Relaxed structures from a DFT study of one Mo atom on free-standing monolayer InSe with one Se vacancy in the upper face

They can include metastable forms and reference structures, such as a clean host or a free molecule. Learned potentials proposed many of the starting structures, and made any amorphous part.

A slab (In32MoSe31), relaxed in r2SCAN+rVV10:
64
Lattice="16.0297 0 0 -8.0149 13.8821 0 0 0 19" pbc="T T F"
Se 7.955 13.596 6.281
Se 5.802 10.211 6.749
Se 13.903 3.504 6.943
Se -5.917 10.333 6.879
Se -1.913 10.345 6.945
Se -3.863 13.748 6.885
Se 9.899 3.483 7.045
Se -0.013 6.919 6.982
Se 7.919 6.883 6.996
Se 1.996 10.382 6.997
Se 8.045 0.009 7.115
Se 5.84 3.406 7.129
Se 3.868 6.746 7.096
Se 11.997 6.884 7.057
Se 12.215 0.099 7.189
In 7.861 11.433 7.847
In 1.843 0.343 7.997
In 14.545 1.145 8.14
Se 1.637 3.107 8.088
In 5.894 8.041 8.246
In 9.95 8.074 8.217
In -3.916 11.456 8.212
In 4.037 11.554 8.207
In 10.096 1.184 8.322
In 7.889 4.609 8.336
In 11.936 4.565 8.336
In -2.008 8.073 8.268
In 1.943 8.08 8.322
In 0.028 11.532 8.3
In 5.97 1.088 8.376
In -0.403 4.763 8.44
In 3.906 4.532 8.526
Mo 0.612 1.588 10.106
In 8.073 12.317 10.521
In 6.006 8.301 11.034
In 9.907 8.282 10.981
In -3.793 11.445 11.024
In 4.098 11.664 10.982
In 10.083 1.299 11.085
In 7.871 4.718 11.13
In 11.873 4.73 11.138
In -1.965 8.084 11.06
In 1.99 8.137 11.116
In 0.101 11.57 11.087
In 6.103 1.159 11.178
In -0.351 4.757 11.224
In 3.869 4.62 11.271
In 14.279 1.413 11.426
In 2.458 0.409 11.457
Se 1.656 3.233 12.043
Se -6.135 10.745 11.978
Se 6.278 10.748 12.068
Se 12.15 0.126 12.254
Se -4.115 7.126 12.273
Se 7.96 7.083 12.325
Se 2.139 10.481 12.343
Se 8.163 0.016 12.358
Se 9.872 3.572 12.415
Se 4.022 7.033 12.381
Se -1.867 10.345 12.388
Se 5.925 3.464 12.472
Se 0.004 7.042 12.482
Se 13.751 3.738 12.694
Se -3.525 13.571 12.719

A slab (In32MoSe31), relaxed in r2SCAN+rVV10:
64
Lattice="16.0297 0 0 -8.0149 13.8821 0 0 0 19" pbc="T T F"
Se 2.016 3.484 6.65
Se -3.799 13.757 6.595
Se 15.983 0.046 6.658
Se 8.033 6.925 6.734
Se -0.007 7.059 6.732
Se -2.009 10.373 6.673
Se 1.982 10.392 6.664
Se 6.028 10.411 6.737
Se 0.021 13.854 6.693
Se -1.931 3.379 6.819
Se 6.029 3.48 6.787
Se 10.083 3.466 6.804
Se 4.031 6.912 6.78
Se 12.007 6.858 6.835
Se 9.951 10.413 6.769
Se 3.917 13.79 6.809
In 2.234 0.99 7.669
In 6.091 1.151 8.012
In 8.058 4.638 8.042
In 0.055 4.858 7.952
In 2.066 8.145 8.027
In 6.051 8.106 8.016
In 3.983 11.421 8.043
In -4.01 11.474 7.98
In -0.011 11.535 7.978
In 13.842 0.982 8.082
In 9.945 1.158 8.067
In 3.978 4.588 8.063
In -2.071 8.133 8.05
In 9.997 8.1 8.053
In 7.974 11.645 8.135
In 12.107 4.546 8.153
Mo 0.109 2.284 8.627
In 1.865 1.545 10.641
In 10.043 1.127 10.837
In 5.983 1.158 10.795
In 8.065 4.631 10.827
In -2.048 8.071 10.821
In 1.977 8.061 10.802
In 6.051 8.132 10.802
In 9.97 8.15 10.844
In -0.054 11.534 10.775
In 3.97 11.488 10.82
In -4.106 11.577 10.753
In 14.739 1.011 10.939
In -0.001 4.193 10.88
In 3.964 4.611 10.88
In 12.156 4.467 10.966
In 7.827 12.036 11.002
Se 12.229 0.018 11.792
Se 3.77 0.098 11.846
Se -0.035 6.744 11.866
Se -2.087 10.425 12.048
Se 9.881 10.543 12.02
Se 10.023 3.421 12.131
Se 6.039 3.461 12.061
Se 8.009 6.936 12.118
Se 11.992 6.908 12.073
Se 4.021 6.97 12.053
Se 1.919 10.374 12.086
Se 5.984 10.412 12.109
Se -0.036 13.843 12.06
Se 14.05 3.262 12.381
Se 2.111 3.524 12.405

A slab (In32Se31), relaxed in r2SCAN+rVV10:
63
Lattice="16.0297 0 0 -8.0149 13.8821 0 0 0 19" pbc="T T F"
Se 0.002 0.031 6.71
Se 4.015 0.027 6.916
Se 12.019 0.027 6.916
Se -2.001 3.509 6.916
Se 2.004 3.509 6.916
Se 6.016 3.503 6.949
Se 10.018 3.503 6.949
Se 0.002 6.983 6.916
Se 8.017 6.969 6.95
Se -6.003 10.44 6.916
Se -1.993 10.437 6.916
Se 1.997 10.437 6.916
Se 6.007 10.44 6.916
Se 8.017 0.035 6.961
Se -4.009 6.97 6.961
Se 4.013 6.97 6.961
In 1.942 1.151 8.119
In 14.091 1.151 8.119
In 8.017 11.673 8.119
In 5.997 1.187 8.218
In 10.036 1.187 8.218
In 4 4.645 8.219
In 12.033 4.645 8.219
In 0.002 4.67 8.186
In 8.017 4.658 8.232
In -1.993 8.134 8.208
In 1.997 8.134 8.208
In 6.02 8.143 8.219
In 10.014 8.143 8.218
In -3.996 11.594 8.185
In 0.002 11.59 8.208
In 4 11.594 8.185
In 1.708 1.016 10.929
In 14.326 1.016 10.929
In 8.017 11.945 10.929
In 5.957 1.188 11.004
In 10.077 1.188 11.004
In 3.981 4.61 11.005
In 12.053 4.61 11.004
In 0.002 4.654 10.968
In 8.017 4.658 11.022
In -1.996 8.132 10.996
In 2 8.132 10.996
In 6.041 8.178 11.004
In 9.993 8.179 11.004
In -4.009 11.602 10.968
In 0.002 11.593 10.996
In 4.013 11.602 10.968
Se 3.861 0.047 12.199
Se 8.017 0.04 12.244
Se 12.173 0.047 12.199
Se -1.941 3.365 12.199
Se 1.945 3.365 12.199
Se -4.013 6.968 12.244
Se 4.017 6.968 12.244
Se -6.098 10.564 12.199
Se 6.101 10.564 12.199
Se 6.002 3.495 12.29
Se 10.032 3.495 12.29
Se 0.002 6.956 12.273
Se 8.017 6.986 12.289
Se -2.016 10.451 12.272
Se 2.02 10.451 12.272
